Relaxed structures from a DFT study of Cu on Ge's site in Ge (Fd-3m)

They can include metastable forms and reference structures, such as a clean host or a free molecule. Learned potentials proposed many of the starting structures, and made any amorphous part.

A periodic cell (CuGe215, charge -3), relaxed in HSE06:
216
Lattice="-16.9712 0.0001 0 -0.0001 16.9732 0 0 0 -16.9735" pbc="T T T"
Ge -2.028 9.287 -16.359
Ge -16.357 11.93 -16.359
Ge -16.268 0.697 -16.27
Ge -10.603 0.711 -16.268
Ge -4.946 0.703 -16.266
Ge -13.44 3.541 -16.266
Ge -7.783 3.532 -16.268
Ge -2.118 3.546 -16.27
Ge -16.267 6.406 -16.269
Ge -10.612 6.369 -16.266
Ge -4.951 6.364 -16.282
Ge -13.476 9.197 -16.269
Ge -7.768 9.198 -16.27
Ge -10.617 12.019 -16.27
Ge -4.91 12.02 -16.269
Ge -7.774 14.848 -16.266
Ge -2.119 14.812 -16.269
Ge -13.434 14.853 -16.282
Ge -12.024 2.123 -14.854
Ge -6.361 2.121 -14.854
Ge -0.707 2.122 -14.856
Ge -14.864 4.966 -14.866
Ge -9.194 4.954 -14.854
Ge -3.536 4.959 -14.852
Ge -12.037 7.793 -14.866
Ge -6.356 7.779 -14.851
Ge -0.764 7.805 -14.877
Ge -9.193 10.609 -14.856
Ge -3.51 10.552 -14.877
Ge -14.875 10.666 -14.877
Ge -12.03 13.438 -14.851
Ge -6.349 13.424 -14.866
Ge -0.65 13.412 -14.877
Ge -14.849 16.258 -14.852
Ge -9.192 16.263 -14.854
Ge -3.522 16.251 -14.866
Ge -16.267 9.197 -13.478
Ge -2.118 12.02 -13.478
Ge -13.439 0.706 -13.441
Ge -7.776 0.705 -13.439
Ge -2.122 0.703 -13.441
Ge -16.264 3.541 -13.441
Ge -10.609 3.539 -13.439
Ge -4.946 3.538 -13.441
Ge -13.442 6.371 -13.444
Ge -7.777 6.369 -13.441
Ge -2.106 6.364 -13.436
Ge -10.612 9.194 -13.441
Ge -4.952 9.209 -13.436
Ge -13.434 12.008 -13.436
Ge -7.774 12.023 -13.441
Ge -10.609 14.848 -13.441
Ge -4.944 14.846 -13.444
Ge -16.28 14.853 -13.436
Ge -14.852 2.123 -12.026
Ge -9.193 2.122 -12.025
Ge -3.534 2.121 -12.026
Ge -0.712 4.945 -12.017
Ge -12.026 4.956 -12.028
Ge -6.362 4.953 -12.025
Ge -14.864 7.794 -12.039
Ge -9.194 7.781 -12.026
Ge -3.536 7.779 -12.031
Ge -12.016 10.614 -12.017
Ge -6.37 10.603 -12.017
Ge -0.707 10.608 -12.048
Ge -14.849 13.438 -12.031
Ge -9.192 13.436 -12.026
Ge -3.522 13.424 -12.039
Ge -12.024 16.264 -12.025
Ge -6.359 16.261 -12.028
Ge -0.702 16.272 -12.017
Ge -16.265 0.712 -10.605
Ge -10.608 0.706 -10.61
Ge -4.948 0.705 -10.611
Ge -13.438 3.539 -10.611
Ge -7.777 3.538 -10.61
Ge -2.12 3.532 -10.605
Ge -16.264 6.369 -10.613
Ge -10.609 6.367 -10.611
Ge -4.946 6.369 -10.61
Ge -13.44 9.194 -10.613
Ge -7.783 9.195 -10.605
Ge -2.118 9.198 -10.618
Ge -16.268 12.019 -10.618
Ge -10.603 12.022 -10.605
Ge -4.946 12.023 -10.613
Ge -13.439 14.848 -10.61
Ge -7.776 14.85 -10.611
Ge -2.122 14.848 -10.613
Ge -12.024 2.122 -9.194
Ge -6.362 2.122 -9.194
Ge -0.707 2.122 -9.194
Ge -14.852 4.954 -9.195
Ge -9.193 4.953 -9.194
Ge -3.534 4.954 -9.193
Ge -12.024 7.781 -9.195
Ge -6.361 7.781 -9.193
Ge -0.707 7.784 -9.194
Ge -14.854 10.609 -9.194
Ge -9.193 10.609 -9.194
Ge -3.531 10.609 -9.194
Ge -12.024 13.436 -9.193
Ge -6.361 13.436 -9.195
Ge -0.707 13.433 -9.194
Ge -14.852 16.263 -9.193
Ge -9.193 16.264 -9.194
Ge -3.534 16.263 -9.195
Ge -13.438 0.705 -7.777
Ge -7.777 0.706 -7.778
Ge -2.12 0.711 -7.784
Ge -16.265 3.532 -7.784
Ge -10.608 3.538 -7.778
Ge -4.948 3.539 -7.777
Ge -13.439 6.369 -7.778
Ge -7.776 6.367 -7.777
Ge -2.122 6.369 -7.775
Ge -16.268 9.198 -7.77
Ge -10.603 9.195 -7.784
Ge -4.946 9.194 -7.775
Ge -13.44 12.023 -7.775
Ge -7.783 12.022 -7.784
Ge -2.118 12.019 -7.77
Ge -16.264 14.848 -7.775
Ge -10.609 14.85 -7.777
Ge -4.946 14.848 -7.778
Ge -14.852 2.121 -6.362
Ge -9.193 2.122 -6.363
Ge -3.534 2.123 -6.362
Ge -0.702 4.945 -6.371
Ge -12.024 4.953 -6.363
Ge -6.359 4.956 -6.36
Ge -14.849 7.779 -6.357
Ge -9.192 7.781 -6.362
Ge -12.016 10.603 -6.371
Ge -6.37 10.614 -6.371
Ge -9.194 13.436 -6.362
Ge -3.536 13.438 -6.357
Ge -12.026 16.261 -6.36
Ge -6.362 16.264 -6.363
Ge -0.712 16.272 -6.371
Ge -3.522 7.793 -6.35
Ge -0.707 10.608 -6.34
Ge -14.864 13.424 -6.35
Ge -16.279 6.364 -4.952
Ge -13.434 9.209 -4.952
Ge -4.952 12.008 -4.952
Ge -2.106 14.853 -4.952
Ge -16.264 0.703 -4.947
Ge -10.609 0.705 -4.949
Ge -4.946 0.706 -4.947
Ge -13.439 3.538 -4.947
Ge -7.776 3.539 -4.949
Ge -2.122 3.541 -4.947
Ge -10.609 6.369 -4.947
Ge -4.944 6.371 -4.945
Ge -7.774 9.194 -4.947
Ge -2.119 9.197 -4.91
Ge -16.267 12.02 -4.91
Ge -10.612 12.023 -4.947
Ge -13.442 14.846 -4.945
Ge -7.777 14.848 -4.947
Ge -12.024 2.121 -3.535
Ge -6.361 2.123 -3.535
Ge -0.707 2.122 -3.532
Ge -14.849 4.959 -3.537
Ge -9.192 4.954 -3.535
Ge -3.522 4.966 -3.522
Ge -12.03 7.779 -3.537
Ge -6.349 7.793 -3.522
Ge -0.65 7.805 -3.511
Ge -14.875 10.552 -3.511
Ge -9.193 10.609 -3.532
Ge -3.51 10.665 -3.511
Ge -12.037 13.424 -3.522
Ge -6.356 13.438 -3.537
Ge -0.764 13.412 -3.511
Ge -14.864 16.251 -3.523
Ge -9.194 16.263 -3.535
Ge -3.536 16.258 -3.537
Ge -13.44 0.703 -2.122
Ge -7.782 0.711 -2.121
Ge -2.118 0.697 -2.118
Ge -16.268 3.546 -2.118
Ge -10.603 3.532 -2.121
Ge -4.946 3.541 -2.122
Ge -13.434 6.364 -2.106
Ge -7.774 6.369 -2.122
Ge -2.119 6.405 -2.119
Ge -10.617 9.198 -2.118
Ge -4.91 9.197 -2.119
Ge -13.476 12.02 -2.119
Ge -7.769 12.019 -2.118
Ge -16.267 14.812 -2.119
Ge -10.612 14.848 -2.122
Ge -4.952 14.853 -2.106
Ge -16.357 9.287 -2.028
Ge -2.028 11.93 -2.028
Ge -14.875 7.805 -0.764
Ge -3.51 13.412 -0.764
Ge -14.854 2.122 -0.707
Ge -9.193 2.122 -0.707
Ge -3.531 2.122 -0.707
Ge -12.016 4.945 -0.712
Ge -6.37 4.945 -0.702
Ge -0.707 4.975 -0.707
Ge -9.193 7.784 -0.707
Ge -3.51 7.805 -0.651
Ge -12.046 10.609 -0.707
Ge -6.34 10.609 -0.707
Cu -0.707 10.609 -0.707
Ge -14.875 13.412 -0.651
Ge -9.193 13.433 -0.707
Ge -0.707 16.242 -0.707
Ge -12.016 16.272 -0.702
Ge -6.37 16.272 -0.712
